Relaxed surfaces of LiHf3N4 (I4/mmm)

Miller indices refer to the conventional cell with roughly a = 4.5 Å, c = 9.0 Å. A slab's termination, or an adsorbate's site, needn't be the most stable one. Unless it was free, the lattice is the bulk crystal's, which may come from another functional.

A (001) slab (6 Hf, 2 Li and 8 N atoms), relaxed in RPBE with the first 8 atoms held:
16
Lattice="4.5066 0 0 0 4.5066 0 0 0 21.8516" pbc="T T F"
Li 0 0 9.824
N 2.253 0 9.824
N 0 2.253 9.824
Hf 2.253 2.253 9.824
N 2.253 2.253 12.027
N 0 0 12.148
Hf 2.253 0 12.088
Hf 0 2.253 12.088
N 0 0 7.439
N 2.253 2.253 7.534
Hf 2.253 0 7.706
Hf 0 2.253 7.706
N 2.253 0 14.211
N 0 2.253 14.211
Li 2.253 2.253 14.247
Hf 0 0 14.32

A (001) slab (6 Hf, 2 Li and 8 N atoms), relaxed in RPBE with the first 8 atoms held:
16
Lattice="4.5066 0 0 0 4.5066 0 0 0 21.8516" pbc="T T F"
N 0 0 6.189
N 2.253 2.253 6.284
Hf 2.253 0 6.456
Hf 0 2.253 6.456
Li 0 0 8.574
N 2.253 0 8.574
N 0 2.253 8.574
Hf 2.253 2.253 8.574
N 2.253 2.253 10.779
Hf 2.253 0 10.919
Hf 0 2.253 10.919
N 0 0 11.02
N 2.253 0 13.031
N 0 2.253 13.031
Li 2.253 2.253 13.074
Hf 0 0 13.151

A (001) slab (6 Hf, 2 Li and 8 N atoms), relaxed in RPBE with the first 8 atoms held:
16
Lattice="4.5066 0 0 0 4.5066 0 0 0 21.8516" pbc="T T F"
Hf 0 0 6.282
N 2.253 0 6.391
N 0 2.253 6.391
Li 2.253 2.253 6.354
N 0 0 8.453
Hf 2.253 0 8.514
Hf 0 2.253 8.514
N 2.253 2.253 8.574
Li 0 0 10.811
Hf 2.253 2.253 10.811
N 2.253 0 10.854
N 0 2.253 10.854
Hf 2.253 0 12.953
Hf 0 2.253 12.953
N 2.253 2.253 13.103
N 0 0 13.236

A (001) slab with H added as an adsorbate (1 H, 12 Hf, 4 Li and 16 N atoms), relaxed in RPBE with the first 16 atoms held:
33
Lattice="4.5066 4.5066 0 -4.5066 4.5066 0 0 0 21.8516" pbc="T T F"
N 0 0 6.189
N 0 4.507 6.189
N -2.253 2.253 6.284
N 2.253 2.253 6.284
Hf 0 2.253 6.456
Hf -2.253 4.507 6.456
Hf 2.253 4.507 6.456
Hf 0 6.76 6.456
Li 0 0 8.574
Hf -2.253 2.253 8.574
N 0 2.253 8.574
Hf 2.253 2.253 8.574
N -2.253 4.507 8.574
Li 0 4.507 8.574
N 2.253 4.507 8.574
N 0 6.76 8.574
N -2.242 2.253 10.802
Hf 0.004 2.253 10.809
N 2.242 2.253 10.821
Hf -0.008 6.76 10.792
Hf -2.24 4.506 10.871
Hf 2.266 4.507 10.871
N -4.497 4.502 10.994
N 0.01 4.511 10.994
Li 2.094 6.76 12.9
N -2.264 4.464 13.028
N 2.243 4.549 13.028
N -0.011 6.76 13.031
N 0.078 2.253 13.146
Hf 0.072 4.626 13.11
Li -2.251 6.76 13.085
Hf 0.072 8.894 13.11
H -0.685 2.253 13.843

A (001) slab with H added as an adsorbate (1 H, 12 Hf, 4 Li and 16 N atoms), relaxed in RPBE with the first 16 atoms held:
33
Lattice="4.5066 4.5066 0 -4.5066 4.5066 0 0 0 21.8516" pbc="T T F"
N 0 0 6.189
N 0 4.507 6.189
N -2.253 2.253 6.284
N 2.253 2.253 6.284
Hf 0 2.253 6.456
Hf -2.253 4.507 6.456
Hf 2.253 4.507 6.456
Hf 0 6.76 6.456
Li 0 0 8.574
Hf -2.253 2.253 8.574
N 0 2.253 8.574
Hf 2.253 2.253 8.574
N -2.253 4.507 8.574
Li 0 4.507 8.574
N 2.253 4.507 8.574
N 0 6.76 8.574
N -2.253 2.265 10.804
Hf -2.253 4.507 10.845
Hf 2.253 4.507 10.773
N -2.253 6.749 10.804
Hf 0 2.253 10.868
Hf 0 6.76 10.868
N 0.01 4.507 10.988
N 4.496 4.507 10.988
N 0 2.253 13.028
Li 2.253 2.258 12.978
N 2.253 4.507 13.021
N 0 6.76 13.028
Li 2.253 6.755 12.978
N -2.253 4.507 13.073
Hf 0.147 4.507 13.091
Hf 4.359 4.507 13.091
H -2.253 4.507 14.106
